Relaxed surfaces of Y5Al3 (P63/mcm)

Miller indices refer to the conventional cell with roughly a = 8.8 Å, c = 6.5 Å. A slab's termination, or an adsorbate's site, needn't be the most stable one. Unless it was free, the lattice is the bulk crystal's, which may come from another functional.

A (10-10) slab (12 Al and 20 Y atoms, net moment 0.7 μB), relaxed in r2SCAN+rVV10 with the first 12 atoms held:
32
Lattice="6.414 0 0 0 8.8733 0 0 0 28.8081" pbc="T T F"
Y 1.604 3.378 11.636
Y 4.811 5.496 11.636
Al 1.604 0.878 13.476
Y 4.811 2.285 13.483
Y 1.604 6.588 13.483
Al 4.811 7.995 13.476
Y 1.604 3.364 15.325
Y 4.811 5.51 15.325
Y 0 0 16.025
Y 3.207 0 16.025
Al 4.811 2.651 16.575
Al 1.604 6.223 16.575
Y 4.811 1.158 7.9
Y 1.604 7.715 7.9
Y 0 4.437 8.52
Y 3.207 4.437 8.52
Al 1.604 1.747 8.743
Al 4.811 7.126 8.743
Al 4.811 2.687 10.468
Al 1.604 6.186 10.468
Y 0 0 10.871
Y 3.207 0 10.871
Al 1.604 1.769 18.128
Al 4.811 7.105 18.128
Y 0 4.437 18.634
Y 3.207 4.437 18.634
Y 4.811 1.078 19.242
Y 1.604 7.796 19.242
Y 1.604 2.341 21.077
Al 4.811 3.429 21.102
Al 1.604 5.444 21.102
Y 4.811 6.532 21.077

A (11-22) slab (24 Al and 40 Y atoms, net moment 4.7 μB), relaxed in r2SCAN+rVV10 with the first 32 atoms held:
64
Lattice="10.9488 0 0 0 15.3476 0 0 0 24.6678" pbc="T T F"
Al 3.53 7.67 10.249
Y 9.151 5.83 10.355
Y 9.162 9.519 10.363
Al 4.268 3.092 10.783
Al 4.265 12.252 10.781
Y 7.353 2.555 11.034
Y 1.879 5.118 11.034
Y 1.879 10.219 11.034
Y 7.353 12.803 11.034
Y 4.562 15.345 10.995
Y 10.144 15.345 11.073
Al 10.439 3.092 11.286
Al 10.441 12.252 11.288
Y 5.555 5.83 11.713
Y 5.544 9.519 11.705
Al 0.228 7.67 11.82
Al 7.125 0.004 12.848
Y 1.798 1.844 12.954
Y 1.809 13.503 12.962
Al 7.863 4.582 13.382
Al 7.861 10.769 13.38
Y 5.474 2.555 13.633
Y 0 5.118 13.633
Y 8.158 7.677 13.594
Y 0 10.219 13.633
Y 5.474 12.803 13.633
Y 2.791 7.677 13.672
Al 3.085 4.582 13.885
Al 3.088 10.769 13.887
Y 9.151 1.844 14.313
Y 9.14 13.503 14.305
Al 3.824 0.004 14.419
Y 5.381 1.889 8.112
Y 5.37 13.465 8.107
Al 10.338 15.345 8.118
Y 9.127 2.754 8.241
Y 9.126 12.59 8.248
Y 3.691 5.089 8.388
Y 3.684 10.271 8.361
Al 0.518 4.589 8.492
Al 0.516 10.749 8.498
Y 0.777 7.671 8.709
Y 6.42 7.68 8.772
Al 6.617 4.579 8.885
Al 6.606 10.771 8.902
Al 7.684 0.001 8.963
Y 1.806 1.851 9.206
Y 1.809 13.484 9.203
Y 5.547 5.823 15.462
Y 5.544 9.538 15.465
Al 10.618 7.673 15.705
Al 0.736 3.095 15.782
Al 0.747 12.251 15.766
Y 0.933 15.342 15.896
Y 6.576 0.003 15.959
Al 6.835 3.085 16.175
Al 6.838 12.273 16.17
Y 3.662 2.585 16.28
Y 3.669 12.75 16.307
Y 9.175 4.92 16.427
Y 9.176 10.432 16.42
Al 7.963 7.676 16.549
Y 1.972 5.785 16.556
Y 1.983 9.557 16.56

A (10-12) slab (24 Al and 40 Y atoms, net moment 4.7 μB), relaxed in r2SCAN+rVV10 with the first 28 atoms held:
64
Lattice="8.8733 0 0 0 16.634 0 0 0 26.5643" pbc="T T F"
Y 5.496 5.997 11.092
Y 7.8 14.313 11.091
Y 4.437 2.358 11.308
Y 0 10.665 11.304
Y 2.285 7.702 11.804
Al 7.995 7.695 11.801
Y 2.152 16.013 11.801
Al 5.315 16.02 11.804
Y 0 4.723 12.297
Y 4.437 13.049 12.301
Y 7.814 1.083 12.514
Y 5.51 9.401 12.514
Al 1.789 2.234 12.995
Al 2.651 10.555 12.996
Al 6.225 3.61 13.57
Al 7.087 11.923 13.568
Y 3.378 4.761 14.051
Y 1.073 13.077 14.05
Y 4.437 1.121 14.268
Y 0 9.428 14.263
Al 0.878 6.458 14.76
Y 6.588 6.465 14.763
Al 3.559 14.783 14.763
Y 6.722 14.776 14.76
Y 0 3.486 15.256
Y 4.437 11.813 15.26
Y 3.364 8.164 15.473
Y 1.059 16.48 15.473
Y 4.149 3.51 8.199
Al 6.161 5.672 8.173
Y 0.286 11.792 8.186
Al 7.164 13.971 8.159
Y 3.482 7.135 8.421
Y 0.952 15.466 8.463
Al 3.467 0.577 9.009
Al 0.985 8.887 9.001
Y 6.587 0.467 9.074
Y 6.733 8.771 9.082
Y 0.143 5.967 9.156
Y 4.323 14.295 9.176
Al 7 3.534 9.733
Al 6.319 11.848 9.727
Y 1.017 2.275 9.82
Y 3.42 10.594 9.813
Al 2.634 4.869 10.54
Al 1.802 13.182 10.515
Al 7.07 0.974 16.024
Al 6.239 9.296 16.049
Y 5.454 3.569 16.744
Al 2.564 2.31 16.831
Al 1.882 10.63 16.837
Y 7.857 11.884 16.751
Y 8.759 8.183 17.389
Y 4.579 16.511 17.408
Y 2.15 5.377 17.491
Y 2.296 13.707 17.482
Al 7.904 5.267 17.555
Al 5.422 13.59 17.563
Y 5.389 7.012 18.101
Y 7.918 15.343 18.143
Al 1.725 0.172 18.391
Y 8.586 2.333 18.365
Al 2.727 8.507 18.405
Y 4.723 10.686 18.379

A (22-41) slab (60 Al and 100 Y atoms, net moment 9 μB), relaxed in r2SCAN+rVV10 with the first 60 atoms held:
160
Lattice="15.3476 0 0 0 27.1473 0 0 0 25.7824" pbc="T T F"
Al 0.004 5.84 11.1
Al 7.67 19.414 11.1
Y 15.345 2.349 11.382
Y 5.83 12.535 11.366
Y 9.519 12.539 11.353
Y 7.677 15.923 11.382
Y 1.844 26.109 11.366
Y 13.503 26.113 11.353
Al 3.092 2.231 11.725
Al 12.252 2.23 11.728
Al 4.582 15.804 11.725
Al 10.769 15.803 11.728
Y 2.555 10.673 11.843
Y 12.803 10.673 11.843
Y 5.118 24.247 11.843
Y 10.219 24.247 11.843
Al 4.582 5.542 11.961
Al 10.769 5.543 11.958
Al 3.092 19.116 11.961
Al 12.252 19.117 11.958
Y 7.677 5.424 12.304
Y 5.83 8.812 12.32
Y 9.519 8.807 12.333
Y 15.345 18.997 12.304
Y 1.844 22.385 12.32
Y 13.503 22.381 12.333
Al 7.67 1.933 12.586
Al 0.004 15.507 12.586
Y 5.118 0.131 12.891
Y 10.219 0.131 12.891
Y 2.555 13.704 12.891
Y 12.803 13.704 12.891
Al 0.004 11.902 13.197
Al 7.67 25.475 13.197
Y 13.503 5.028 13.45
Y 9.519 18.601 13.45
Y 1.844 5.023 13.463
Y 15.345 8.411 13.478
Y 5.83 18.597 13.463
Y 7.677 21.985 13.478
Al 3.092 8.292 13.821
Al 12.252 8.291 13.824
Al 4.582 21.866 13.821
Al 10.769 21.865 13.824
Y 5.118 3.161 13.939
Y 10.219 3.161 13.939
Y 2.555 16.735 13.939
Y 12.803 16.735 13.939
Al 4.582 11.604 14.058
Al 10.769 11.605 14.055
Al 3.092 25.178 14.058
Al 12.252 25.179 14.055
Y 1.844 1.3 14.416
Y 13.503 1.295 14.429
Y 7.677 11.485 14.401
Y 5.83 14.873 14.416
Y 9.519 14.869 14.429
Y 15.345 25.059 14.401
Al 7.67 7.995 14.682
Al 0.004 21.568 14.682
Y 2.521 25.37 7.947
Y 12.829 25.371 7.948
Al 4.532 21.256 8.141
Al 10.812 21.269 8.142
Al 3.18 7.834 8.222
Al 12.156 7.825 8.21
Y 1.924 10.608 8.337
Y 13.418 10.597 8.338
Y 7.67 20.772 8.321
Y 5.829 24.02 8.341
Y 9.502 24.029 8.346
Y -0.001 7.278 8.374
Al 7.666 17.411 8.735
Al 0.006 3.978 8.808
Y 2.243 1.561 8.893
Y 13.119 1.56 8.905
Y 5.306 15.063 8.857
Y 10.032 15.057 8.857
Al 0.004 26.631 8.945
Al 7.668 13.268 9.156
Y 5.855 6.78 9.423
Y 9.493 6.779 9.433
Y 7.678 10.04 9.399
Y 1.818 20.188 9.38
Y 13.522 20.21 9.401
Y 15.342 23.384 9.483
Y 2.779 4.802 9.639
Y 12.584 4.801 9.649
Al 3.106 23.02 9.627
Al 12.235 23.031 9.641
Al 4.573 9.635 9.654
Al 10.777 9.634 9.659
Y 4.936 18.3 9.661
Y 10.396 18.299 9.672
Al 10.772 26.758 9.743
Al 4.577 26.763 9.75
Al 3.024 13.167 9.881
Al 12.321 13.162 9.884
Y 5.72 2.778 10.307
Y 9.619 2.775 10.3
Y 15.345 12.975 10.3
Y 1.923 16.352 10.31
Y 13.428 16.363 10.305
Y 7.677 26.57 10.315
Al 0.006 9.681 10.468
Al 7.667 23.162 10.52
Y 5.233 21.177 11.026
Y 10.105 21.183 11.026
Y 2.413 7.621 11.063
Y 12.938 7.629 11.056
Y 5.261 6.213 14.719
Y 10.084 6.206 14.726
Y 2.441 19.805 14.756
Y 12.917 19.799 14.756
Al 7.668 4.153 15.314
Al 0.007 17.82 15.262
Y 7.676 0.86 15.482
Y 1.954 11.057 15.475
Y 13.402 11.06 15.483
Y 15.344 14.412 15.467
Y 5.751 24.63 15.473
Y 9.594 24.619 15.478
Al 4.65 0.668 15.902
Al 10.7 0.673 15.898
Al 3.096 14.219 16.032
Al 12.249 14.224 16.039
Al 3.101 4.199 16.128
Al 12.244 4.2 16.123
Y 4.895 9.033 16.144
Y 10.438 9.034 16.134
Al 10.786 17.951 16.142
Y 2.737 22.682 16.121
Y 12.625 22.683 16.111
Al 4.568 17.962 16.155
Y 13.529 7.055 16.35
Y 7.679 17.598 16.299
Y 15.343 3.795 16.383
Y 1.819 7.055 16.36
Y 5.856 20.794 16.402
Y 9.5 20.772 16.382
Al 0.006 0.567 16.626
Al 7.67 14.351 16.837
Y 5.431 12.274 16.889
Y 9.902 12.275 16.877
Y 2.368 25.919 16.926
Y 12.99 25.925 16.926
Al 7.668 9.857 16.975
Al 0.008 23.571 17.048
Y 5.749 3.227 17.446
Y 9.603 3.238 17.444
Y 7.674 6.557 17.408
Y 1.845 16.962 17.441
Y 13.519 16.953 17.437
Y 0.004 20.21 17.461
Al 4.493 6.001 17.56
Al 10.865 6.01 17.572
Al 3.142 19.726 17.641
Al 12.21 19.713 17.641
Y 5.153 15.612 17.836
Y 10.192 15.611 17.834

A (21-32) slab (36 Al and 60 Y atoms, net moment 8.9 μB), relaxed in r2SCAN+rVV10 with the first 36 atoms held:
96
Lattice="10.9488 0 0 -3.4338 18.5374 0 0 0 28.6269" pbc="T T F"
Al -0.51 16.583 11.954
Y 4.4 3.462 12.133
Y 9.982 3.419 12.197
Al 0.508 8.828 12.369
Y 1.798 14.614 12.635
Y 1.636 0.835 12.719
Al 6.683 8.544 12.789
Al 3.824 12.27 12.816
Y 3.596 9.142 12.888
Y 1.879 18.402 12.882
Y 7.191 5.545 13.591
Y 5.474 14.822 13.597
Al 6.963 2.417 13.663
Al 4.104 6.143 13.69
Y 8.989 0.073 13.843
Y -1.798 13.852 13.76
Al -0.67 5.859 14.109
Y 6.387 11.225 14.346
Y 0.804 11.268 14.281
Al 7.863 16.642 14.525
Y 1.647 3.884 14.794
Y 9 8.64 14.877
Al 3.085 16.359 14.942
Al 3.662 1.536 14.963
Y 1.717 7.685 15.04
Y 0 16.944 15.034
Y 5.313 4.087 15.742
Y 3.596 13.365 15.748
Al 3.368 10.235 15.819
Al 0.51 13.95 15.841
Y 8.978 3.131 15.905
Y 5.382 7.888 15.988
Al 6.681 13.668 16.257
Y 0.643 0.547 16.436
Y 6.225 0.503 16.501
Al 7.699 5.913 16.673
Y 7.942 6.344 8.108
Al 6.295 0.761 8.232
Y 8.893 2.787 8.372
Y 7.37 12.168 8.426
Y 5.413 3.723 8.646
Y 5.302 17.392 8.813
Al -0.905 11.012 8.922
Al 7.371 15.071 8.982
Y 0.13 8.235 9.122
Al 8.007 9.22 9.244
Y -1.563 17.721 9.314
Al -0.6 5.19 9.536
Y 1.883 16.67 9.598
Y 1.685 3.032 9.763
Al 4.231 1.143 10.023
Al 2.905 8.679 10.093
Y -0.875 14.055 10.128
Y 4.517 14.09 10.093
Al 10.461 0.893 10.376
Al 7.592 4.559 10.537
Y 5.317 6.801 10.582
Y 5.542 10.565 10.732
Y 1.669 11.45 10.694
Y 7.407 1.381 10.91
Al 7.219 13.29 11.315
Y 9.035 7.203 11.455
Y 7.35 16.503 11.575
Al 4.142 16.743 11.614
Y 1.742 6.049 11.663
Y -1.827 10.861 11.802
Y -1.932 11.638 16.831
Al 3.054 5.76 17.013
Y 5.454 16.448 16.969
Y -0.158 5.993 17.052
Y -1.841 15.295 17.178
Al -0.029 9.214 17.32
Y 3.222 2.573 17.72
Y 5.527 11.049 17.941
Y 1.653 11.938 17.903
Y 1.859 15.694 18.053
Al -0.399 17.934 18.095
Al 0.165 3.075 18.249
Y 2.681 8.416 18.528
Y 8.065 8.44 18.509
Al 4.284 13.828 18.544
Al 6.41 2.814 18.609
Y 8.95 0.941 18.864
Y 5.327 5.836 19.009
Al -3.161 17.308 19.094
Y 8.758 4.796 19.324
Al -0.815 13.278 19.392
Y 7.064 14.259 19.508
Al -0.168 7.431 19.639
Al 8.101 11.484 19.711
Y 1.898 5.11 19.807
Y 5.216 0.24 19.978
Y 1.728 1.182 20.248
Y -0.17 10.333 20.21
Al 4.355 3.221 20.378
Y -0.757 16.153 20.519

A (21-31) slab (48 Al and 80 Y atoms, net moment 5 μB), relaxed in r2SCAN+rVV10 with the first 56 atoms held:
128
Lattice="16.634 0 0 -7.4197 19.848 0 0 0 25.078" pbc="T T F"
Y 11.84 6.46 10.6
Y -0.186 16.379 10.612
Y 3.486 4.412 10.776
Y 8.103 14.34 10.777
Al 5.221 7.008 11.092
Al 9.45 8.995 11.069
Al 9.837 16.935 11.093
Al -2.574 18.921 11.067
Y 16.013 0.36 11.156
Y 13.077 2.854 11.196
Y -1.39 7.727 11.248
Y 3.992 10.287 11.157
Y 1.051 12.785 11.184
Y 3.218 17.657 11.236
Y 7.702 0.303 11.276
Al 6.458 3.576 11.339
Y 12.303 10.225 11.275
Al 11.073 13.503 11.341
Al 2.234 1.59 11.365
Al 6.845 11.517 11.363
Y 8.192 6.171 11.655
Y -3.825 16.099 11.657
Y -0.154 4.133 11.82
Y 4.454 14.051 11.832
Al 10.555 1.206 12.137
Y 2.249 7.059 12.098
Al -1.476 11.13 12.133
Y 6.866 16.987 12.1
Al 10.686 4.751 12.941
Al -1.337 14.675 12.945
Y 6.955 8.818 12.978
Y -5.062 18.746 12.98
Y 9.367 11.754 13.246
Y 4.761 1.824 13.258
Y 1.013 9.706 13.421
Y 5.63 19.634 13.423
Al 14.783 2.381 13.739
Al 2.373 4.367 13.713
Al 2.748 12.302 13.737
Al 6.976 14.288 13.715
Y 13.54 5.654 13.802
Y 10.604 8.148 13.842
Y 1.518 15.58 13.803
Y -1.422 18.079 13.83
Y 8.164 3.103 13.882
Y 5.228 5.597 13.922
Y -3.864 13.02 13.894
Y 9.83 15.519 13.921
Al -0.239 6.884 14.011
Al 3.985 8.87 13.985
Al 4.372 16.81 14.009
Al 8.6 18.797 13.986
Y 1.121 1.545 14.302
Y 5.718 11.465 14.301
Y -2.627 9.426 14.466
Y 1.981 19.345 14.478
Al 3.188 4.686 7.906
Y 0.046 8.06 7.889
Al 7.794 14.603 7.91
Y 4.65 17.976 7.888
Y 2.135 11.275 8.114
Y 14.182 1.352 8.157
Y 10.928 9.088 8.317
Y -1.098 19.013 8.321
Al 12.007 3.558 8.529
Al -0.021 13.493 8.536
Y 0.937 2.569 8.724
Y 6.321 5.193 8.665
Y 3.442 7.685 8.704
Al -2.88 8.03 8.677
Y 5.546 12.499 8.733
Y 10.93 15.121 8.665
Y 8.049 17.603 8.704
Al 1.727 17.945 8.671
Y 14.708 4.969 8.803
Y 2.68 14.886 8.813
Al 7.378 2.162 8.91
Al 9.153 6.68 8.928
Al 11.989 12.087 8.911
Al -2.872 16.605 8.929
Y 10.407 0.849 8.974
Y -1.609 10.778 8.974
Y 6.912 8.855 9.223
Y -5.117 18.778 9.22
Y 4.452 1.783 9.315
Y 9.063 11.707 9.311
Al 1.05 5.662 9.396
Al 5.658 15.579 9.4
Y 9.586 3.689 10.323
Al 1.062 9.555 10.32
Y -2.44 13.614 10.327
Al 5.662 19.474 10.324
Y 11.655 2.268 14.755
Al 8.159 6.331 14.754
Y -0.372 12.191 14.751
Al -3.874 16.25 14.758
Al 3.557 0.295 15.682
Al 8.163 10.226 15.678
Y 0.155 4.174 15.763
Y 4.758 14.098 15.767
Y 2.304 7.027 15.858
Y 6.909 16.95 15.855
Y 10.834 5.108 16.104
Al 0.06 9.2 16.149
Y -1.203 15.027 16.104
Al 4.669 19.125 16.15
Al 13.863 3.795 16.168
Al 1.833 13.718 16.167
Y 6.533 0.988 16.275
Y 11.142 10.919 16.265
Y 8.275 13.306 16.345
Y 14.92 0.764 16.413
Y 3.67 3.388 16.354
Al 12.094 7.86 16.407
Y 5.773 8.202 16.374
Y 2.891 10.684 16.413
Al 0.068 17.775 16.401
Y -6.254 18.12 16.374
Al 9.234 2.399 16.55
Al -2.791 12.312 16.542
Y -1.715 6.792 16.757
Y 2.893 16.717 16.761
Y 7.059 4.605 16.921
Y -4.947 14.53 16.964
Al 1.419 1.271 17.172
Y 9.172 7.829 17.19
Al 6.027 11.202 17.168
Y -2.858 17.745 17.189

A (11-21) slab (36 Al and 60 Y atoms, net moment 5.9 μB), relaxed in r2SCAN+rVV10 with the first 32 atoms held:
96
Lattice="15.3476 0 0 0 15.5979 0 0 0 25.3206" pbc="T T F"
Y 7.677 2.656 11.299
Y 15.345 10.455 11.299
Al 4.582 2.45 11.597
Al 10.769 2.448 11.6
Al 3.092 10.249 11.597
Al 12.252 10.247 11.6
Al 7.67 6.094 11.966
Al 0.004 13.893 11.966
Y 2.555 0.114 12.156
Y 12.803 0.114 12.156
Y 5.118 7.913 12.156
Y 10.219 7.913 12.156
Al 0.004 1.932 12.346
Al 7.67 9.731 12.346
Al 3.092 5.576 12.715
Al 12.252 5.578 12.713
Al 4.582 13.375 12.715
Al 10.769 13.377 12.713
Y 15.345 5.37 13.014
Y 7.677 13.169 13.014
Y 5.83 0.83 13.939
Y 1.844 8.629 13.939
Y 9.519 0.822 13.951
Y 2.555 2.751 13.981
Y 12.803 2.751 13.981
Y 5.83 4.672 14.022
Y 9.519 4.68 14.01
Y 13.503 8.621 13.951
Y 5.118 10.55 13.981
Y 10.219 10.55 13.981
Y 1.844 12.471 14.022
Y 13.503 12.479 14.01
Y 15.345 5.763 8.036
Y 7.677 13.562 8.036
Al 3.178 5.619 8.432
Al 12.169 5.613 8.431
Al 4.495 13.418 8.432
Al 10.853 13.412 8.431
Al 7.677 1.032 8.463
Y 4.869 2.368 8.463
Y 10.485 2.369 8.459
Al 7.676 3.651 8.495
Al 15.344 8.831 8.463
Y 2.805 10.167 8.463
Y 12.536 10.168 8.459
Al 15.345 11.45 8.495
Al 3.034 0.035 9.098
Al 12.314 0.033 9.101
Al 4.64 7.834 9.098
Al 10.708 7.832 9.101
Y 0.001 0.285 9.579
Y 7.673 8.084 9.579
Y 1.908 3.55 10.348
Y 5.415 5.098 10.32
Y 9.936 5.099 10.323
Y 5.766 11.349 10.348
Y 2.259 12.897 10.32
Y 13.085 12.898 10.323
Y 13.443 3.543 10.35
Y 9.579 11.342 10.35
Y 1.815 7.333 10.516
Y 13.528 7.336 10.517
Y 5.859 15.132 10.516
Y 9.493 15.134 10.517
Y 7.672 7.786 14.855
Y 0.002 15.585 14.855
Al 4.576 7.582 15.213
Al 10.773 7.581 15.21
Al 3.097 15.381 15.213
Al 12.248 15.38 15.21
Al 0.005 3.296 15.437
Al 7.669 11.095 15.437
Y 2.34 5.442 15.785
Y 13.009 5.441 15.788
Y 5.334 13.241 15.785
Y 10.012 13.24 15.788
Al 0.002 7.508 16.159
Al 7.671 15.307 16.159
Al 4.528 3.243 16.414
Al 10.816 3.248 16.412
Al 3.145 11.042 16.414
Al 12.206 11.047 16.412
Y 7.672 2.913 16.495
Y 0.002 10.712 16.495
Y 1.86 1.826 17.294
Y 13.48 1.83 17.288
Y 5.814 9.625 17.294
Y 9.542 9.629 17.288
Y 5.815 5.939 17.406
Y 9.514 5.951 17.386
Y 1.858 13.738 17.406
Y 13.508 13.75 17.386
Y 5.025 0.507 17.475
Y 10.321 0.507 17.478
Y 2.649 8.306 17.475
Y 12.7 8.306 17.478

A (10-11) slab (36 Al and 60 Y atoms, net moment 4.2 μB), relaxed in r2SCAN+rVV10 with the first 40 atoms held:
96
Lattice="10.9488 0 0 3.7575 16.204 0 0 0 30.1463" pbc="T T F"
Al 6.843 5.927 11.858
Al 14.198 14.025 11.858
Y 4.562 0.843 12.573
Y 10.144 0.818 12.647
Y 6.549 8.926 12.649
Y 11.915 8.951 12.575
Y 7.353 3.254 13.431
Al 4.268 3.843 13.365
Y 3.757 11.346 13.428
Al 11.619 11.949 13.364
Al 10.439 3.681 13.842
Y 9.151 6.574 13.838
Al 6.845 11.786 13.844
Y 5.566 14.672 13.846
Al 7.125 0.256 14.331
Y 1.879 5.682 14.253
Al 3.53 8.35 14.328
Y 9.232 13.794 14.257
Y 1.798 1.964 15.021
Y 9.162 10.065 15.029
Y 5.555 6.138 15.125
Y 12.897 14.241 15.117
Al 11.177 7.846 15.816
Al 7.581 15.956 15.818
Y 5.474 2.42 15.893
Y 12.828 10.512 15.889
Y 9.151 1.528 16.308
Al 7.863 4.421 16.305
Y 5.544 9.634 16.301
Al 4.265 12.52 16.302
Y 10.949 4.848 16.715
Y 7.353 12.96 16.719
Al 3.085 4.259 16.781
Al 10.441 12.357 16.782
Y 8.158 7.284 17.499
Y 4.562 15.38 17.497
Y 2.791 7.259 17.573
Y 10.144 15.355 17.571
Al 0.51 2.175 18.288
Al 7.861 10.281 18.288
Y 7.93 2.627 8.04
Y 4.353 10.73 8.048
Y 10.938 4.978 8.481
Y 7.339 13.098 8.48
Al 7.715 5.426 9.048
Y 5.432 7.388 9.04
Al 4.127 13.523 9.046
Y 12.795 15.488 9.05
Y 5.439 0.219 9.067
Y 12.764 8.3 9.068
Al 2.852 5.432 9.327
Al 10.203 13.543 9.325
Al 10.48 1.933 9.567
Al 6.89 10.038 9.564
Y 5.333 3.679 10.196
Y 12.685 11.788 10.191
Y 9.184 7.839 10.258
Y 5.593 15.938 10.256
Al 7.677 1.492 10.787
Al 4.074 9.59 10.79
Y 9.402 4.229 11.156
Al 11.762 6.201 11.173
Y 5.806 12.331 11.156
Al 8.168 14.301 11.168
Y 1.888 3.209 11.393
Y 9.241 11.309 11.392
Y 3.883 6.626 11.874
Y 11.238 14.726 11.879
Y 3.47 1.476 18.272
Y 10.822 9.58 18.267
Y 5.465 4.894 18.754
Y 12.818 12.997 18.754
Al 6.54 1.901 18.973
Y 8.9 3.873 18.99
Al 2.943 10.005 18.978
Y 5.304 11.975 18.99
Al 10.625 6.61 19.36
Al 7.037 14.716 19.356
Y 9.118 0.263 19.888
Y 5.518 8.368 19.891
Y 2.02 4.423 19.95
Y 9.374 12.518 19.955
Al 7.822 6.169 20.58
Al 4.221 14.268 20.582
Al 4.501 2.67 20.82
Al 11.856 10.763 20.821
Y 1.921 0.714 21.106
Al 10.586 2.676 21.098
Y 1.914 7.883 21.079
Y 9.264 8.818 21.097
Al 6.984 10.783 21.1
Y 9.295 16.006 21.079
Y 7.364 3.124 21.665
Y 3.771 11.208 21.666
Y 10.371 5.475 22.107
Y 6.757 13.576 22.099

A (20-21) slab (48 Al and 80 Y atoms, net moment 20.8 μB), relaxed in r2SCAN+rVV10 with the first 44 atoms held:
128
Lattice="15.5979 0 0 -5.0478 16.9943 0 0 0 28.1411" pbc="T T F"
Y 0.603 3.681 11.668
Y -1.929 12.182 11.658
Y 12.96 8.445 11.868
Y 10.436 16.952 11.873
Al 13.148 2.028 12.238
Al 10.626 10.521 12.239
Al 10.022 0.202 12.608
Al 7.496 8.703 12.607
Y 7.685 2.272 12.973
Y 5.161 10.779 12.978
Al 2.223 1.548 13.248
Y 0.595 7.017 13.242
Y 4.453 7.042 13.188
Al -0.303 10.043 13.244
Y 1.921 15.543 13.177
Y 12.941 4.951 13.298
Y 10.418 13.443 13.295
Y -1.921 15.508 13.252
Y 10.323 7.662 13.516
Y 7.799 16.168 13.52
Al 9.504 4.658 13.897
Al 6.98 13.163 13.901
Al 5.867 4.494 14.241
Al 3.343 12.999 14.244
Y 5.048 1.489 14.621
Y 2.524 9.996 14.625
Y 2.429 4.215 14.846
Y -0.095 12.706 14.844
Y 14.768 2.149 14.889
Al 13.15 7.615 14.897
Y 12.252 10.64 14.899
Al 10.624 16.109 14.893
Y 10.926 2.114 14.964
Y 8.394 10.615 14.953
Y 7.685 6.878 15.163
Y 5.161 15.385 15.168
Al 7.873 0.461 15.534
Al 5.351 8.954 15.534
Al 2.221 7.137 15.902
Al -0.301 15.629 15.903
Y 2.41 0.705 16.268
Y -0.114 9.212 16.273
Y -0.822 5.475 16.483
Y -3.354 13.977 16.473
Y 0.287 4.361 8.174
Al 0.406 7.391 8.172
Y -2.257 12.872 8.17
Al -2.102 15.907 8.154
Y 9.491 5.334 8.51
Y 12.806 7.366 8.493
Y 6.951 13.832 8.517
Y 10.302 15.864 8.493
Y 5.68 5.286 8.649
Y 3.136 13.777 8.645
Y 5.289 1.384 8.668
Al 9.902 2.273 8.73
Y 2.749 9.89 8.671
Al 7.367 10.771 8.746
Al 3.145 3.649 8.898
Al 0.599 12.148 8.914
Al 14.832 1.773 9.606
Y 12.767 3.976 9.569
Al 12.299 10.272 9.607
Y 10.236 12.48 9.57
Al 7.583 3.181 9.84
Al 5.047 11.685 9.833
Y 12.019 0.179 9.933
Y 9.493 8.675 9.926
Y 8.318 0.044 10.136
Y 2.592 6.452 10.113
Y 5.778 8.534 10.139
Y 0.061 14.948 10.128
Y 2.445 1.019 10.247
Y -0.085 9.514 10.253
Al -0.716 6.26 10.461
Al -3.234 14.766 10.457
Al 11.023 6.136 10.922
Al 8.5 14.636 10.924
Y 10.389 3.121 11.521
Y 7.865 11.628 11.529
Al 5.304 0.635 11.609
Y 4.502 3.655 11.59
Y 7.674 5.788 11.581
Al 2.786 9.127 11.609
Y 1.983 12.15 11.59
Y 5.147 14.295 11.579
Al 12.591 0.028 16.532
Al 10.061 8.53 16.532
Y 7.7 3.362 16.562
Y 10.864 5.507 16.551
Y 4.982 6.029 16.612
Y 5.173 11.869 16.56
Y 8.345 14.002 16.551
Y 2.458 14.536 16.62
Al 4.347 3.022 17.218
Al 1.823 11.521 17.219
Al 0.483 2.891 17.684
Al -2.035 11.397 17.681
Y 12.931 8.143 17.888
Y 10.402 16.638 17.894
Y 9.577 0.619 18.005
Y 12.786 2.709 18.013
Y 7.069 9.123 18.002
Y 10.255 11.205 18.028
Y 5.876 0.484 18.208
Y 3.354 8.982 18.215
Al 7.8 5.972 18.308
Al 5.263 14.476 18.302
Al 0.547 7.385 18.534
Al -1.985 15.884 18.535
Y 2.611 5.177 18.571
Y 0.08 13.681 18.572
Al 12.248 5.509 19.227
Al 9.702 14.008 19.243
Al 5.479 6.886 19.395
Al 2.945 15.384 19.411
Y 9.711 3.88 19.496
Y 10.098 7.767 19.47
Y 7.166 12.371 19.493
Y 7.558 16.273 19.473
Y 2.545 1.793 19.648
Y 5.896 3.825 19.624
Y 0.041 10.291 19.649
Y 3.356 12.323 19.631
Al 14.949 1.751 19.987
Y -0.494 4.785 19.971
Al 12.441 10.266 19.969
Y -3.038 13.297 19.967
